Relaxed structures: Pm-3m SrTiO3(100) on Pnma SrHfO3(010)

2 cells of SrTiO3(100) on 1 of SrHfO3(010), with [01-1] along [001]; the film is strained by +4.7% and +4.4% in the plane and −2.2% along its normal. The learned potential PET-MAD placed the film on the substrate, for up to three pairs of terminations. DFT then relaxed up to 6 Å on each side of the interface, with the rest of the substrate held and the rest of the film rigid, and the same atoms of each slab alone.

The strained slab of Pm-3m SrTiO3(100) alone (30 O, 10 Sr and 10 Ti atoms), relaxed in r2SCAN+rVV10:
50
Lattice="5.7614 0 0 0 5.779 0 0 0 30.24" pbc="T T F"
O 1.384 1.357 6.588
O 4.374 1.356 6.583
O 1.497 4.246 6.588
O 4.269 4.245 6.581
Ti 5.76 0.194 6.651
Ti 2.883 3.083 6.651
Sr 2.88 0.141 8.316
Sr 5.76 3.031 8.316
O 2.888 2.792 8.447
O 5.756 5.681 8.447
Ti 0.001 0.196 10.366
O 1.411 1.389 10.353
O 4.366 1.404 10.357
Ti 2.881 3.085 10.366
O 1.472 4.279 10.353
O 4.277 4.293 10.357
Sr 0.001 2.889 12.256
O 2.881 2.889 12.256
O 0.001 5.778 12.256
Sr 2.881 5.778 12.256
O 1.441 1.444 14.164
O 4.322 1.444 14.164
Ti 2.881 2.889 14.164
O 1.441 4.333 14.164
O 4.322 4.333 14.164
Ti 0.001 5.778 14.164
Sr 0.001 2.889 16.072
O 2.881 2.889 16.072
O 0.001 5.778 16.072
Sr 2.881 5.778 16.072
O 1.441 1.444 17.98
O 4.322 1.444 17.98
Ti 2.881 2.889 17.98
O 1.441 4.333 17.98
O 4.322 4.333 17.98
Ti 0.001 5.778 17.98
Sr 0.09 2.888 19.793
Sr 2.97 5.778 19.793
O 2.816 2.887 19.867
O 5.697 5.776 19.867
O 1.439 1.397 21.777
O 4.321 1.486 21.775
Ti 3.062 2.887 21.832
O 4.32 4.287 21.777
O 1.44 4.376 21.775
Ti 0.182 5.777 21.832
Sr 3.076 0.003 23.41
Sr 0.195 2.893 23.41
O 2.765 2.882 23.666
O 5.646 5.771 23.666

The interface (10 Hf, 60 O, 20 Sr and 10 Ti atoms), relaxed in r2SCAN+rVV10:
100
Lattice="5.7614 0 0 0 5.779 0 0 0 51.2" pbc="T T F"
O 3.241 2.734 6.865
O 5.402 5.622 6.864
Sr 2.999 0.218 7.005
Sr 5.648 3.11 7.008
O 1.177 1.712 8.627
O 1.706 4.602 8.627
Hf 0.015 0.022 8.86
Hf 2.866 2.91 8.861
O 4.068 1.192 9.148
O 4.577 4.08 9.148
O 0.386 0.096 10.943
O 2.497 2.986 10.944
Sr 5.743 2.741 10.96
Sr 2.902 5.629 10.959
O 4.139 1.263 12.683
O 4.503 4.152 12.683
Hf 0 0 12.975
Hf 2.881 2.889 12.975
O 1.258 1.627 13.266
O 1.622 4.516 13.266
Sr 2.851 0.141 15.011
O 3.273 2.81 15.011
Sr 0.03 3.031 15.011
O 5.369 5.7 15.011
O 1.258 1.627 16.756
O 1.622 4.516 16.756
Hf 0 0 17.048
Hf 2.881 2.889 17.048
O 4.139 1.263 17.339
O 4.503 4.152 17.339
O 0.393 0.079 19.084
Sr 5.731 2.748 19.084
O 2.488 2.969 19.084
Sr 2.91 5.638 19.084
O 4.127 1.25 20.83
O 4.516 4.139 20.828
Hf 0.001 0.001 21.118
Hf 2.878 2.891 21.119
O 1.244 1.641 21.412
O 1.637 4.53 21.412
Sr 2.853 0.153 23.168
O 3.265 2.801 23.156
Sr 0.026 3.041 23.168
O 5.377 5.689 23.156
O 1.218 1.662 24.946
O 1.662 4.551 24.947
Hf 2.896 2.886 25.189
Hf 5.745 5.775 25.188
O 4.075 1.195 25.447
O 4.567 4.085 25.448
O 0.283 0.094 27.237
O 2.596 2.984 27.236
Sr 5.758 2.731 27.276
Sr 2.883 5.62 27.274
O 4.244 1.467 29.003
O 4.395 4.357 29.004
Ti 2.841 2.684 29.117
Ti 0.038 5.574 29.117
O 1.458 1.48 29.262
O 1.42 4.369 29.262
O 5.658 0.065 31.02
O 2.98 2.954 31.02
Sr 5.728 2.796 31.059
Sr 2.92 5.685 31.056
Ti 5.761 0.001 32.916
O 1.44 1.446 32.916
O 4.32 1.446 32.916
Ti 2.88 2.891 32.916
O 1.44 4.335 32.916
O 4.32 4.335 32.916
Sr 2.88 0.001 34.824
O 5.761 0.001 34.824
O 2.88 2.891 34.824
Sr 5.761 2.891 34.824
Ti 5.761 0.001 36.733
O 1.44 1.446 36.733
O 4.32 1.446 36.733
Ti 2.88 2.891 36.733
O 1.44 4.335 36.733
O 4.32 4.335 36.733
Sr 2.88 0.001 38.641
O 5.761 0.001 38.641
O 2.88 2.891 38.641
Sr 5.761 2.891 38.641
Ti 5.574 0.012 40.526
O 4.366 1.398 40.541
O 1.488 1.479 40.537
Ti 2.693 2.902 40.526
O 1.486 4.287 40.541
O 4.368 4.369 40.537
O 2.942 2.841 42.45
O 0.061 5.73 42.45
Sr 2.813 0.118 42.589
Sr 5.694 3.008 42.589
Ti 5.756 0.202 44.249
Ti 2.876 3.092 44.249
O 1.391 1.377 44.335
O 4.374 1.365 44.307
O 1.493 4.255 44.307
O 4.272 4.266 44.335

The strained slab of Pm-3m SrTiO3(100) alone (30 O, 10 Sr and 10 Ti atoms), relaxed in r2SCAN+rVV10:
50
Lattice="5.7614 0 0 0 5.779 0 0 0 30.24" pbc="T T F"
O 5.588 0.105 6.567
O 3.052 2.994 6.567
Sr 5.66 2.692 6.819
Sr 2.981 5.582 6.819
O 1.478 1.432 8.382
Ti 2.869 2.706 8.401
O 1.401 4.322 8.381
Ti 0.01 5.596 8.401
O 4.27 1.448 8.531
O 4.37 4.338 8.531
O 0.054 0.055 10.358
Sr 0.001 2.811 10.44
O 2.824 2.945 10.357
Sr 2.877 5.701 10.439
Ti 5.76 0 12.25
O 1.439 1.445 12.25
O 4.32 1.445 12.25
Ti 2.879 2.89 12.25
O 1.439 4.334 12.25
O 4.32 4.334 12.25
Sr 2.879 0 14.158
O 5.76 0 14.158
O 2.879 2.89 14.158
Sr 5.76 2.89 14.158
Ti 5.76 0 16.066
O 1.439 1.445 16.066
O 4.32 1.445 16.066
Ti 2.879 2.89 16.066
O 1.439 4.334 16.066
O 4.32 4.334 16.066
Sr 2.879 0 17.974
O 5.76 0 17.974
O 2.879 2.89 17.974
Sr 5.76 2.89 17.974
Ti 5.573 0.011 19.859
O 4.366 1.397 19.875
O 1.487 1.478 19.871
Ti 2.693 2.901 19.859
O 1.485 4.286 19.875
O 4.368 4.368 19.871
O 2.941 2.84 21.784
O 0.06 5.729 21.784
Sr 2.813 0.117 21.922
Sr 5.693 3.006 21.922
Ti 5.756 0.201 23.582
O 4.373 1.364 23.641
Ti 2.875 3.091 23.582
O 1.492 4.253 23.641
O 1.391 1.375 23.669
O 4.271 4.265 23.669

The interface (10 Hf, 60 O, 20 Sr and 10 Ti atoms), relaxed in r2SCAN+rVV10:
100
Lattice="5.7614 0 0 0 5.779 0 0 0 51.2" pbc="T T F"
O 3.241 2.734 6.764
O 5.402 5.622 6.764
Sr 2.999 0.218 6.904
Sr 5.648 3.11 6.908
O 1.177 1.712 8.526
O 1.706 4.602 8.526
Hf 0.015 0.022 8.76
Hf 2.866 2.91 8.76
O 4.068 1.192 9.047
O 4.577 4.08 9.047
O 0.386 0.096 10.843
O 2.497 2.986 10.843
Sr 5.743 2.741 10.859
Sr 2.902 5.629 10.858
O 4.139 1.263 12.582
O 4.503 4.152 12.582
Hf 0 0 12.874
Hf 2.881 2.889 12.874
O 1.258 1.627 13.165
O 1.622 4.516 13.165
Sr 2.851 0.141 14.91
O 3.273 2.81 14.91
Sr 0.03 3.031 14.91
O 5.369 5.7 14.91
O 1.258 1.627 16.656
O 1.622 4.516 16.656
Hf 0 0 16.947
Hf 2.881 2.889 16.947
O 4.139 1.263 17.238
O 4.503 4.152 17.238
O 0.393 0.079 18.983
Sr 5.731 2.748 18.983
O 2.488 2.969 18.983
Sr 2.91 5.638 18.983
O 4.114 1.232 20.795
O 4.554 4.111 20.758
Hf 2.868 2.894 21.018
Hf 0.028 5.767 21.019
O 1.709 4.599 21.212
O 1.216 1.678 21.337
Sr 2.917 0.077 23.082
O 3.161 2.952 23.057
Sr 5.737 3.011 23.1
O 5.476 5.603 23.058
O 1.5 4.367 24.708
O 4.398 1.49 24.866
Hf 5.754 0.051 25.091
Hf 2.904 2.955 25.09
O 1.555 1.399 25.333
O 4.422 4.298 25.449
O 3.045 2.771 27.244
O 0.192 5.651 27.235
Ti 1.811 1.161 27.376
Ti 4.697 4.042 27.391
O 0.158 2.811 27.525
O 3.035 5.716 27.513
Sr 4.678 1.205 29.184
O 1.553 1.329 29.23
Sr 1.799 4.106 29.186
O 4.423 4.238 29.24
Ti 1.832 1.282 31.136
O 3.044 2.705 31.124
O 0.156 2.774 31.138
Ti 4.713 4.17 31.138
O 0.173 5.586 31.126
O 3.046 5.675 31.147
O 1.643 1.297 33.038
Sr 4.524 1.297 33.038
Sr 1.643 4.186 33.038
O 4.524 4.186 33.038
Ti 1.643 1.297 34.946
O 0.203 2.741 34.946
O 3.084 2.741 34.946
Ti 4.524 4.186 34.946
O 0.203 5.631 34.946
O 3.084 5.631 34.946
O 1.643 1.297 36.854
Sr 4.524 1.297 36.854
Sr 1.643 4.186 36.854
O 4.524 4.186 36.854
Ti 1.643 1.297 38.762
O 0.203 2.741 38.762
O 3.084 2.741 38.762
Ti 4.524 4.186 38.762
O 0.203 5.631 38.762
O 3.084 5.631 38.762
O 1.578 1.295 40.649
Sr 4.613 1.296 40.575
Sr 1.732 4.186 40.575
O 4.459 4.184 40.649
Ti 1.824 1.295 42.613
O 3.082 2.695 42.559
O 0.202 2.784 42.557
Ti 4.705 4.185 42.613
O 0.201 5.585 42.559
O 3.083 5.673 42.557
Sr 4.718 1.301 44.192
Sr 1.838 4.191 44.192
O 1.527 1.29 44.448
O 4.408 4.179 44.448
